Relaxed structures from a DFT study of interstitial H near the interface of Al2O3 on Al0.25Ga0.75N(0001)

They can include metastable forms and reference structures, such as a clean host or a free molecule. Learned potentials proposed many of the starting structures, and made any amorphous part.

A periodic cell (Al71Ga56H5N75O79, net moment 1 μB), relaxed in r2SCAN:
286
Lattice="11.4785 0 0 -0.4415 11.47 0 -0.3357 -0.4538 23.5157" pbc="T T T"
N 3.483 0.888 0.022
N 5.565 3.182 0.043
N 2.518 4 0.128
N 10.938 4.796 0.128
N 7.83 5.499 0.071
N 0.789 10.089 0.063
N 0.344 1.684 0.201
N 8.706 2.408 0.166
N 4.699 6.29 0.204
N 6.906 8.594 0.198
N 6.524 0.168 0.324
N 1.723 7.081 0.281
N 10.025 7.847 0.338
N 3.935 9.33 0.256
N 9.101 10.925 0.336
Al 5.163 1.462 0.732
Ga 2.171 2.178 0.727
Ga 7.333 3.726 0.696
Ga 10.463 3.006 0.758
Ga 4.311 4.466 0.771
Ga 1.211 5.254 0.812
Ga 9.557 6.002 0.818
Ga 6.526 6.765 0.786
Al 3.475 7.574 0.846
Ga 2.554 10.624 0.76
Ga 10.945 11.339 0.807
Al 8.271 0.723 0.887
Ga 0.343 8.352 0.855
Ga 8.652 9.098 0.908
Al 5.651 9.84 0.865
N 5.16 1.394 2.677
N 2.142 2.167 2.703
N 10.504 2.968 2.71
N 7.385 3.728 2.694
N 4.303 4.49 2.731
N 6.51 6.797 2.741
N 3.386 7.557 2.734
N 2.54 10.668 2.723
N 8.228 0.684 2.765
N 1.229 5.302 2.764
N 9.6 6.012 2.77
N 0.383 8.304 2.796
N 8.712 9.091 2.823
N 5.648 9.892 2.751
N 10.938 11.37 2.751
Al 6.491 0.183 3.342
Al 3.432 0.931 3.337
Ga 5.626 3.193 3.324
Ga 2.537 3.974 3.346
Ga 3.857 9.362 3.348
Ga 0.355 1.696 3.356
Ga 8.723 2.476 3.356
Ga 10.939 4.745 3.383
Ga 7.819 5.502 3.363
Ga 4.74 6.282 3.356
Al 1.672 7.043 3.377
Ga 10.058 7.806 3.384
Ga 6.939 8.579 3.407
Ga 0.797 10.114 3.396
Ga 9.153 10.892 3.393
N 6.514 0.175 5.242
N 3.399 0.893 5.255
N 0.307 1.719 5.315
N 8.777 2.474 5.315
N 5.638 3.211 5.283
N 2.537 3.972 5.3
N 10.921 4.702 5.343
N 7.803 5.542 5.316
N 4.788 6.311 5.314
N 1.658 7.031 5.275
N 10.028 7.835 5.335
N 3.832 9.381 5.299
N 0.819 10.122 5.343
N 9.166 10.836 5.346
N 6.982 8.557 5.358
Ga 8.279 0.677 5.922
Ga 5.17 1.426 5.901
Ga 2.093 2.187 5.945
Al 10.498 2.954 5.949
Ga 7.41 3.73 5.919
Ga 4.314 4.503 5.893
Ga 9.599 6.022 5.919
Al 6.523 6.802 5.912
Ga 3.422 7.576 5.917
Ga 0.342 8.322 5.935
Al 8.728 9.083 5.929
Ga 5.626 9.864 5.912
Al 2.545 10.627 5.922
Ga 11.383 -0.086 5.958
Ga 1.216 5.25 5.951
N 4.269 4.489 7.836
N 6.531 6.802 7.8
N 8.75 9.094 7.825
N 2.567 10.599 7.821
N -0.058 -0.055 7.916
N 8.284 0.701 7.88
N 5.162 1.441 7.852
N 2.059 2.222 7.926
N 10.496 2.898 7.861
N 7.44 3.696 7.874
N 1.249 5.218 7.929
N 9.615 6.006 7.861
N 3.43 7.615 7.871
N 0.348 8.308 7.884
N 5.582 9.868 7.859
Ga 5.631 3.23 8.438
Ga 4.757 6.293 8.417
Ga 6.959 8.614 8.439
Ga 6.504 0.183 8.495
Ga 3.4 0.912 8.502
Al 0.33 1.683 8.539
Al 8.747 2.44 8.463
Al 2.572 3.965 8.48
Ga 10.903 4.715 8.505
Ga 7.84 5.521 8.47
Ga 1.677 7.044 8.508
Ga 10.056 7.787 8.499
Al 3.855 9.371 8.468
Ga 0.807 10.089 8.53
Ga 9.193 10.882 8.494
N 8.776 2.453 10.349
N 4.768 6.269 10.339
N 5.615 3.263 10.377
N 2.656 3.973 10.396
N 7.814 5.536 10.421
N 10.062 7.754 10.442
N 6.935 8.692 10.374
N 3.856 9.404 10.364
N 9.217 10.883 10.438
N 6.467 0.19 10.453
N 3.383 0.875 10.474
N 0.31 1.679 10.493
N 10.869 4.691 10.477
N 1.693 7.014 10.486
N 0.853 10.039 10.491
Ga 7.417 3.713 10.918
Ga 1.227 5.186 10.897
Ga 5.143 1.498 11.013
Ga 2.102 2.209 11.036
Al 10.454 2.923 11.037
Al 4.391 4.55 10.984
Ga 6.503 6.863 10.961
Ga 3.494 7.591 10.969
Ga 8.749 9.105 10.981
Al 5.593 9.902 10.996
Ga 8.28 0.67 11.073
Ga 0.338 8.253 11.135
Al 2.554 10.586 11.107
Ga -0.058 -0.192 11.179
Ga 9.54 6.015 11.181
H 8.282 0.653 12.606
O 1.113 4.945 12.733
O 6.58 7.344 12.73
O 5.321 9.915 12.736
O 4.798 1.996 12.838
O 7.381 3.398 12.761
O 4.756 4.74 12.751
O 3.876 7.481 12.775
O 9.064 8.961 12.796
O 10.423 2.958 12.867
O 2.583 10.763 12.899
O 1.936 2.374 12.977
O 9 6.129 13.016
O 0.237 7.867 13.02
O -0.242 10.724 12.978
Al 8.137 7.677 13.548
Al 0.571 3.442 13.6
Al 5.736 3.376 13.628
Al 5.313 8.311 13.707
Al 8.789 2.897 13.794
Al 4.028 6.032 13.773
Al 0.858 6.376 13.767
Al 10.564 9.189 13.943
Al 4.153 10.747 13.852
Al 3.391 2.107 13.97
Al 1.14 11.108 14.186
O 8.724 1.311 14.625
O 2.44 6.111 14.618
O -0.352 5.534 14.686
O 5.585 0.399 14.821
Al 9.346 5.79 14.807
O 6.941 8.577 14.755
O 4.215 3.462 14.852
O 5.1 6.762 14.931
O 4.225 9.308 14.877
O 3.15 0.63 14.972
O 9.527 7.671 14.992
O 9.436 10.218 15.045
O 0.464 0.777 15.068
O 6.78 2.935 15.081
O 9.145 4.002 15.1
O 0.7 9.613 15.111
Al 10.18 0.44 15.253
O 0.763 3.318 15.347
Al 7.085 1.086 15.44
O 7.544 5.857 15.548
Al 8.012 9.546 15.841
Al 6.51 7.248 16.026
Al 7.54 4.159 16.209
Al -0.225 4.626 16.25
Al 4.543 0.729 16.362
Al 2.516 6.288 16.372
O 7.296 11.025 16.427
Al 0.544 1.893 16.561
Al 4.424 3.799 16.597
Al 3.991 9.019 16.568
O 2.525 8.021 16.733
O 10.306 1.252 16.793
Al 0.831 8.979 16.767
O 9.813 5.771 16.862
O 6.171 1.356 17.032
O 0.935 5.79 16.955
H 0.456 6.713 16.958
Al 9.621 7.566 16.954
O 7.928 8.174 16.995
O 3.819 2.228 17.131
O 5.98 4.391 17.249
O 5.29 7.942 17.226
O 3.371 5.067 17.284
O 10.558 9.053 17.321
O 3.957 10.654 17.308
O -0.222 3.374 17.542
O 8.539 3.741 17.672
Al 7.175 0.307 17.944
O 1.51 1.31 17.993
Al 9.622 2.387 17.96
O 1.513 9.772 18.321
Al 9.09 5.286 18.576
O 8.478 1.148 18.674
Al 3.239 2.222 18.802
O 9.714 7.164 18.902
Al 5.057 7.596 18.949
Al 1.511 -0.11 19.09
Al 5.888 4.554 19.07
Al 10.225 9.273 19.052
O 5.886 10.747 19.103
O 2.091 3.595 19.19
Al 2.925 5.215 19.247
Al 4.08 10.578 19.221
Al 0.268 3.391 19.334
O 4.644 5.931 19.317
O 3.728 8.746 19.263
O 8.639 10.089 19.29
O -0.647 10.964 19.285
O 1.669 6.564 19.36
O 3.384 0.517 19.471
O 10.547 2.094 19.506
O 4.768 3.198 19.523
O 10.654 4.876 19.487
Al 1.928 8.373 19.502
Al 9.827 0.434 19.61
O 7.529 5.139 19.581
Al -0.196 6.604 19.739
O 6.478 8.04 19.818
Al 7.066 9.642 19.763
O 0.103 8.451 19.971
O 1.598 -0.361 21.031
O 6.697 2.003 21.222
O 0.539 3.547 21.222
O 3.032 5.033 21.173
O 3.985 10.532 21.201
O 9.271 0.554 21.33
O 2.041 8.574 21.34
O 3.389 2.203 21.429
Al 5.205 2.854 21.413
O 5.781 4.679 21.414
O 8.922 3.778 21.481
Al 7.577 5.055 21.519
O 10.794 6.292 21.483
O 7.188 9.695 21.533
Al 3.177 0.373 21.555
O 7.994 6.852 21.614
O 4.807 7.558 21.604
O 9.988 9.199 21.62
Al 0.471 9.515 21.628
Al 10.58 4.466 21.734
Al 8.31 2.054 21.789
Al 2.226 3.555 21.764
Al 4.454 5.813 21.85
Al 6.601 8 21.769
Al 3.654 8.921 21.904
Al 9.602 7.467 22.029
Al 8.72 10.405 22.031
H 0.001 1.208 22.695
H 6.217 -0.309 22.814
H 1.354 6.649 22.776

A periodic cell (Al71Ga56H5N75O79, charge -1), relaxed in r2SCAN:
286
Lattice="11.4785 0 0 -0.4415 11.47 0 -0.3357 -0.4538 23.5157" pbc="T T T"
N 3.511 0.891 0.043
N 5.601 3.175 0.072
N 2.537 4.003 0.148
N 10.965 4.798 0.103
N 7.863 5.49 0.081
N 0.813 10.103 0.093
N 0.371 1.685 0.205
N 8.743 2.391 0.154
N 4.728 6.283 0.218
N 6.944 8.588 0.19
N 6.549 0.161 0.317
N 1.749 7.083 0.285
N 10.065 7.841 0.319
N 3.963 9.323 0.261
N 9.127 10.914 0.324
Al 5.189 1.457 0.739
Ga 2.197 2.178 0.732
Ga 10.492 3.011 0.74
Ga 7.37 3.714 0.692
Ga 4.336 4.461 0.776
Ga 1.228 5.26 0.805
Ga 9.591 6.001 0.802
Ga 6.555 6.761 0.781
Al 3.502 7.571 0.847
Ga 2.586 10.626 0.762
Ga 10.965 11.346 0.81
Al 8.298 0.713 0.873
Ga 0.372 8.359 0.852
Ga 8.687 9.085 0.893
Al 5.68 9.831 0.851
N 5.181 1.394 2.685
N 2.16 2.173 2.711
N 10.523 2.975 2.701
N 7.408 3.728 2.696
N 4.323 4.492 2.739
N 6.531 6.8 2.741
N 3.406 7.561 2.738
N 5.67 9.895 2.745
N 2.562 10.672 2.73
N 8.248 0.684 2.757
N 1.245 5.31 2.762
N 9.621 6.018 2.762
N 0.402 8.312 2.797
N 8.735 9.092 2.815
N 10.953 11.379 2.756
Al 6.51 0.185 3.339
Al 3.451 0.936 3.339
Ga 8.745 2.477 3.349
Ga 5.647 3.196 3.322
Ga 2.553 3.981 3.342
Ga 3.878 9.368 3.343
Ga 0.371 1.706 3.353
Ga 10.956 4.751 3.376
Ga 7.841 5.505 3.354
Ga 4.76 6.286 3.352
Al 1.69 7.05 3.374
Ga 10.078 7.809 3.378
Ga 6.959 8.582 3.399
Ga 0.816 10.122 3.392
Ga 9.169 10.894 3.388
N 6.524 0.185 5.241
N 3.409 0.906 5.257
N 0.316 1.734 5.313
N 8.788 2.483 5.311
N 5.649 3.221 5.284
N 2.547 3.986 5.297
N 10.931 4.713 5.337
N 7.815 5.551 5.311
N 4.8 6.321 5.312
N 1.67 7.044 5.272
N 10.037 7.845 5.33
N 3.844 9.395 5.298
N 0.83 10.136 5.341
N 9.173 10.847 5.343
N 6.991 8.569 5.353
Ga 8.286 0.69 5.922
Ga 5.18 1.437 5.903
Ga 2.103 2.204 5.943
Al 10.507 2.969 5.944
Ga 7.419 3.74 5.915
Ga 4.322 4.514 5.892
Ga 1.225 5.263 5.946
Ga 9.61 6.031 5.915
Al 6.534 6.813 5.906
Ga 3.434 7.589 5.912
Ga 0.35 8.335 5.928
Al 8.736 9.093 5.921
Ga 5.636 9.875 5.913
Al 2.556 10.642 5.92
Ga -0.087 -0.071 5.952
N 4.269 4.508 7.835
N 6.536 6.817 7.793
N 8.749 9.108 7.814
N 2.572 10.623 7.821
N -0.059 -0.032 7.91
N 8.28 0.721 7.881
N 5.16 1.457 7.855
N 2.061 2.248 7.921
N 10.496 2.922 7.854
N 7.439 3.71 7.869
N 1.252 5.239 7.918
N 9.619 6.018 7.856
N 3.436 7.636 7.863
N 0.347 8.327 7.874
N 5.584 9.888 7.863
Ga 5.629 3.248 8.44
Ga 4.76 6.313 8.414
Ga 6.961 8.627 8.435
Ga 6.499 0.204 8.508
Ga 3.393 0.94 8.511
Al 0.331 1.712 8.53
Al 8.75 2.463 8.463
Al 2.569 3.991 8.488
Ga 10.914 4.735 8.511
Ga 7.843 5.532 8.466
Ga 1.681 7.064 8.497
Ga 10.054 7.802 8.49
Al 3.854 9.39 8.472
Ga 0.809 10.109 8.517
Ga 9.189 10.896 8.48
N 8.777 2.483 10.347
N 4.768 6.296 10.332
N 5.601 3.283 10.376
N 2.643 4.015 10.401
N 7.813 5.544 10.412
N 10.047 7.769 10.427
N 6.931 8.708 10.367
N 3.847 9.428 10.37
N 9.201 10.896 10.419
N 6.452 0.217 10.476
N 3.356 0.918 10.48
N 0.3 1.719 10.471
N 10.883 4.716 10.48
N 1.693 7.053 10.457
N 0.844 10.07 10.474
Ga 7.402 3.727 10.923
Ga 1.232 5.243 10.938
Ga 5.112 1.533 11.043
Al 4.382 4.58 10.987
Ga 6.506 6.871 10.959
Ga 3.486 7.605 10.983
Ga 8.74 9.117 10.979
Al 5.589 9.912 10.992
Ga -0.069 -0.136 11.114
Ga 8.279 0.699 11.057
Ga 2.074 2.266 11.075
Al 10.458 2.957 11.053
Ga 0.331 8.273 11.103
Al 2.542 10.623 11.101
Ga 9.543 6.02 11.178
H 8.337 0.699 12.591
O 4.745 4.766 12.74
O 6.616 7.337 12.722
O 5.326 9.871 12.731
O 7.331 3.36 12.755
O 1.135 5.12 12.765
O 3.844 7.441 12.787
O 9.06 8.975 12.802
O 4.714 2.052 12.857
O 10.398 3.01 12.873
O 2.589 10.826 12.894
O -0.275 10.86 12.914
O 1.849 2.505 12.986
O 9.011 6.087 13
O 0.188 7.941 12.97
Al 5.69 3.399 13.632
Al 8.18 7.642 13.57
Al 8.759 2.829 13.742
Al 0.48 3.68 13.716
Al 5.31 8.246 13.698
Al 3.956 5.988 13.828
Al 10.6 9.328 13.809
Al 4.154 10.69 13.821
Al 0.791 6.502 13.918
Al 3.293 2.238 13.992
Al 1.564 -0.182 14.141
O 8.659 1.264 14.625
O -0.377 5.288 14.628
O 2.416 6.097 14.728
O 5.5 0.37 14.81
O 4.141 3.596 14.846
Al 9.306 5.665 14.814
O 6.934 8.55 14.755
O 5.108 6.746 14.892
O 4.184 9.257 14.853
O 0.702 9.759 14.949
O 0.375 0.845 15.035
O 3.035 0.772 14.991
O 9.461 7.529 15.004
O 6.65 2.885 15.096
O 8.995 3.916 15.062
O 9.459 10.174 15.076
Al 10.128 0.431 15.272
H 0.446 7.399 15.306
Al 7.008 1.056 15.443
O 0.874 3.339 15.433
O 7.487 5.803 15.571
Al 7.986 9.526 15.831
Al 6.484 7.213 16.006
Al 7.483 4.094 16.204
Al 0.8 8.643 16.249
Al 4.463 0.742 16.349
Al -0.128 4.678 16.372
O 7.25 10.995 16.405
Al 2.331 6.267 16.496
Al 0.533 1.893 16.569
Al 4.37 3.858 16.599
Al 3.959 8.997 16.552
O 10.286 1.2 16.821
O 9.749 5.652 16.818
O 2.429 8.073 16.768
Al 9.57 7.431 16.92
O 6.111 1.305 17.034
O 7.939 8.175 17.003
O 3.805 2.272 17.13
O 0.791 5.919 17.127
O 5.259 7.905 17.204
O 10.817 8.721 17.243
O 5.946 4.375 17.26
O 3.338 5.111 17.344
O 3.886 10.638 17.251
O -0.261 3.334 17.562
O 8.482 3.659 17.682
Al 7.089 0.24 17.952
O 1.494 1.323 18.018
Al 9.581 2.324 17.974
Al 9.091 5.202 18.57
O 8.444 1.044 18.668
Al 3.296 2.261 18.823
O 9.72 7.067 18.84
O 1.938 9.941 18.827
Al 5.119 7.525 18.94
Al 10.317 9.189 18.926
Al 5.913 4.51 19.074
O 5.811 10.621 19.058
Al 1.534 -0.039 19.193
O 2.113 3.585 19.226
O 8.696 9.975 19.215
Al 3.803 10.463 19.17
O -0.602 10.887 19.153
Al 0.284 3.303 19.333
Al 2.952 5.206 19.282
O 4.698 5.873 19.355
O 1.73 6.532 19.441
O 3.799 8.573 19.354
Al 9.839 0.327 19.549
O 10.534 2.012 19.502
O 10.65 4.792 19.516
O 3.409 0.638 19.559
O 4.805 3.176 19.554
O 7.548 5.088 19.594
Al -0.145 6.539 19.643
Al 1.977 8.332 19.599
Al 7.079 9.589 19.699
O 6.546 7.961 19.804
O 0.132 8.39 19.879
O 1.52 -0.247 21.127
O 6.722 1.974 21.245
O 0.558 3.48 21.229
O 3.063 5.021 21.207
O 3.901 10.5 21.191
O 9.299 0.494 21.288
Al 5.235 2.837 21.441
O 10.844 6.273 21.434
O 2.004 8.556 21.426
O 3.436 2.231 21.515
O 8.945 3.744 21.483
O 5.817 4.652 21.457
Al 7.609 5.027 21.526
O 7.239 9.659 21.482
Al 3.186 0.402 21.556
O 8.048 6.822 21.618
O 4.852 7.54 21.639
O 10.06 9.187 21.624
Al 10.609 4.452 21.681
Al 6.646 7.972 21.745
Al 0.487 9.56 21.657
Al 8.35 2.012 21.764
Al 2.245 3.55 21.78
Al 4.494 5.797 21.858
Al 3.662 8.894 21.896
Al 9.666 7.443 21.999
Al 8.756 10.365 22.016
H 0.047 1.197 22.698
H 6.235 -0.304 22.806
H 1.378 6.662 22.779

A periodic cell (Al71Ga56H5N75O79, charge -1), relaxed in r2SCAN:
286
Lattice="11.4785 0 0 -0.4415 11.47 0 -0.3357 -0.4538 23.5157" pbc="T T T"
N 3.476 0.892 0.024
N 5.569 3.181 0.07
N 2.514 4.005 0.103
N 10.92 4.811 0.131
N 7.83 5.51 0.086
N 0.787 10.1 0.068
N 0.34 1.693 0.203
N 8.708 2.41 0.158
N 4.697 6.305 0.214
N 6.909 8.606 0.197
N 6.521 0.173 0.327
N 1.718 7.09 0.282
N 10.018 7.857 0.344
N 3.933 9.34 0.264
N 9.099 10.937 0.345
Al 5.158 1.467 0.735
Ga 2.171 2.193 0.717
Ga 7.332 3.734 0.694
Ga 10.459 3.018 0.753
Ga 4.304 4.472 0.755
Ga 1.207 5.255 0.793
Ga 9.548 6.013 0.825
Ga 6.523 6.771 0.786
Al 3.471 7.582 0.847
Ga 2.55 10.633 0.762
Ga 10.944 11.35 0.81
Al 8.266 0.734 0.887
Ga 0.338 8.36 0.853
Ga 8.649 9.106 0.912
Al 5.65 9.845 0.866
N 5.154 1.396 2.684
N 2.138 2.176 2.701
N 10.5 2.976 2.71
N 7.384 3.733 2.701
N 4.297 4.496 2.727
N 6.506 6.804 2.746
N 3.38 7.564 2.737
N 2.535 10.674 2.728
N 8.223 0.692 2.767
N 1.224 5.308 2.755
N 9.596 6.021 2.781
N 0.378 8.311 2.798
N 8.708 9.098 2.829
N 5.644 9.897 2.754
N 10.935 11.379 2.755
Al 6.486 0.189 3.344
Al 3.425 0.937 3.338
Ga 5.621 3.201 3.318
Ga 2.533 3.983 3.342
Ga 3.851 9.367 3.347
Ga 0.352 1.707 3.355
Ga 8.721 2.484 3.359
Ga 10.938 4.753 3.382
Ga 7.815 5.508 3.366
Ga 4.735 6.286 3.353
Al 1.667 7.047 3.376
Ga 10.054 7.812 3.389
Ga 6.934 8.582 3.41
Ga 0.792 10.119 3.398
Ga 9.149 10.9 3.393
N 6.509 0.178 5.244
N 3.389 0.897 5.258
N 0.301 1.728 5.316
N 8.777 2.48 5.319
N 5.632 3.217 5.283
N 2.531 3.98 5.299
N 10.92 4.708 5.345
N 7.799 5.546 5.323
N 4.783 6.314 5.314
N 1.653 7.034 5.277
N 10.022 7.838 5.342
N 3.824 9.383 5.299
N 0.811 10.127 5.346
N 9.161 10.841 5.345
N 6.975 8.559 5.362
Ga 8.276 0.683 5.922
Ga 5.163 1.431 5.898
Ga 2.086 2.198 5.949
Ga 7.405 3.733 5.921
Ga 4.306 4.509 5.897
Ga 9.597 6.021 5.928
Al 6.515 6.803 5.919
Ga 3.418 7.576 5.922
Ga 0.336 8.325 5.941
Al 8.721 9.088 5.927
Ga 5.617 9.864 5.912
Al 2.539 10.628 5.924
Ga 11.377 -0.076 5.958
Al 10.496 2.964 5.956
Ga 1.212 5.255 5.961
N 5.152 1.439 7.846
N 4.261 4.494 7.84
N 6.521 6.798 7.809
N 8.739 9.101 7.819
N 2.56 10.594 7.822
N -0.066 -0.043 7.915
N 8.282 0.706 7.877
N 2.05 2.236 7.929
N 10.497 2.913 7.869
N 7.437 3.693 7.874
N 1.248 5.225 7.939
N 9.615 6.001 7.872
N 3.426 7.61 7.875
N 0.338 8.311 7.89
N 5.568 9.863 7.855
Ga 5.624 3.232 8.433
Ga 4.748 6.29 8.447
Ga 6.951 8.615 8.439
Ga 6.5 0.177 8.48
Ga 3.38 0.915 8.494
Al 8.751 2.444 8.47
Al 2.569 3.974 8.506
Ga 10.913 4.723 8.54
Ga 7.835 5.516 8.476
Ga 1.674 7.05 8.522
Ga 10.037 7.791 8.495
Al 3.845 9.36 8.481
Ga 0.794 10.099 8.527
Ga 9.188 10.885 8.498
Al 0.323 1.694 8.553
N 6.465 0.172 10.425
N 8.793 2.453 10.351
N 5.61 3.25 10.361
N 2.66 3.987 10.424
N 7.809 5.523 10.426
N 4.762 6.258 10.374
N 10.026 7.759 10.43
N 6.925 8.693 10.367
N 3.841 9.38 10.379
N 9.212 10.884 10.438
N 3.348 0.873 10.45
N 0.3 1.689 10.501
N 10.898 4.706 10.527
N 1.683 7.039 10.49
N 0.828 10.056 10.485
Ga 7.412 3.693 10.914
Ga 5.129 1.468 10.952
Al 4.411 4.53 11.035
Ga 1.26 5.221 10.971
Ga 6.506 6.862 10.967
Ga 3.481 7.568 11.045
Ga 8.729 9.114 10.997
Al 5.579 9.894 10.996
Ga 8.27 0.671 11.067
Ga 2.083 2.226 11.067
Al 10.462 2.933 11.088
Ga 0.303 8.274 11.093
Al 2.539 10.583 11.094
Ga -0.07 -0.172 11.19
Ga 9.532 6.016 11.186
H 8.254 0.611 12.596
O 7.38 3.292 12.722
O 6.598 7.389 12.715
O 5.287 9.908 12.729
O 4.785 1.855 12.754
O 4.852 4.644 12.797
O 1.275 5.123 12.828
O 9.033 9.009 12.822
O 10.436 3.012 12.904
O 3.845 7.361 12.856
O 0.087 7.947 12.946
O 2.56 10.749 12.874
O 1.903 2.463 12.989
O 8.987 6.132 13.013
O -0.27 10.778 13.007
Al 5.754 3.189 13.618
Al 8.149 7.683 13.56
Al 0.542 3.659 13.708
Al 5.313 8.324 13.718
Al 8.758 2.849 13.822
Al 0.706 6.531 13.802
Al 3.37 2.025 13.89
Al 4.198 5.935 13.881
Al 10.551 9.225 13.928
Al 4.134 10.779 13.867
Al 1.157 11.106 14.193
O 8.773 1.229 14.595
O -0.372 5.348 14.582
H 1.845 7.11 14.714
O 5.622 0.389 14.823
O 4.384 3.076 14.845
Al 9.33 5.714 14.802
O 7.026 8.629 14.758
O 3.176 0.553 14.921
O 5.246 6.893 14.889
O 4.228 9.327 14.876
O 6.89 2.855 15.029
O 9.633 7.602 14.987
O 0.525 0.782 15.118
O 9.077 3.973 15.097
O 0.75 9.607 15.107
O 9.519 10.204 15.15
O 3.269 5.258 15.195
Al 10.246 0.453 15.259
Al 7.12 1.054 15.447
O 0.836 3.361 15.431
O 7.561 5.874 15.553
Al 8.04 9.585 15.868
Al 6.571 7.293 16.03
Al 7.476 4.145 16.183
Al 4.548 0.866 16.33
Al -0.119 4.75 16.347
Al 4.122 4.015 16.397
Al 2.426 6.262 16.412
O 7.298 11.036 16.46
Al 0.571 1.95 16.584
Al 4.048 9.057 16.573
Al 1.028 9.036 16.75
O 10.322 1.318 16.776
O 0.783 6.128 16.849
O 2.578 8.053 16.767
O 9.771 5.708 16.857
Al 9.673 7.481 16.908
O 6.172 1.399 17.034
O 8.024 8.199 16.991
O 3.746 2.343 17.107
O 5.831 4.45 17.104
O 5.346 7.98 17.245
O 10.838 8.764 17.311
O 3.978 10.713 17.294
O -0.2 3.436 17.597
O 3.182 5.084 17.572
O 8.463 3.718 17.677
Al 7.141 0.337 17.958
O 1.507 1.343 18.016
Al 9.609 2.407 17.958
O 1.574 9.798 18.347
Al 9.052 5.265 18.571
O 8.486 1.129 18.664
Al 3.254 2.267 18.792
Al 5.822 4.555 18.923
O 9.713 7.144 18.895
Al 5.065 7.595 18.96
Al 10.274 9.218 18.971
Al 1.524 -0.084 19.088
O 5.895 10.746 19.113
O 8.678 10.035 19.229
Al 4.076 10.597 19.202
O -0.636 10.936 19.167
Al 2.891 5.233 19.332
O 3.741 8.751 19.281
Al 0.246 3.373 19.389
O 2.078 3.546 19.398
O 4.663 5.947 19.395
O 1.635 6.574 19.428
O 3.393 0.549 19.475
O 10.539 2.068 19.5
O 4.789 3.202 19.533
O 10.599 4.856 19.544
O 7.458 5.134 19.543
Al 1.936 8.374 19.533
Al 9.841 0.399 19.571
Al -0.207 6.595 19.733
Al 7.097 9.637 19.74
O 6.489 8.045 19.823
O 0.104 8.465 19.981
O 1.574 -0.335 21.018
O 6.689 1.969 21.234
O 3.013 5.07 21.223
O 3.978 10.549 21.203
O 9.283 0.537 21.302
O 0.478 3.524 21.278
Al 5.215 2.862 21.398
O 2.04 8.603 21.358
Al 3.178 0.39 21.545
O 3.418 2.208 21.462
O 8.884 3.781 21.474
O 5.77 4.664 21.497
Al 7.541 5.053 21.491
O 10.791 6.309 21.492
O 7.216 9.699 21.515
O 7.991 6.845 21.607
O 4.814 7.58 21.622
O 9.995 9.207 21.646
Al 0.46 9.527 21.627
Al 2.209 3.546 21.703
Al 10.542 4.486 21.729
Al 8.307 2.043 21.774
Al 6.607 8.011 21.76
Al 4.464 5.827 21.851
Al 3.66 8.941 21.909
Al 9.595 7.474 22.032
Al 8.73 10.41 22.041
H -0.004 1.222 22.697
H 6.211 -0.294 22.817
H 1.353 6.658 22.776
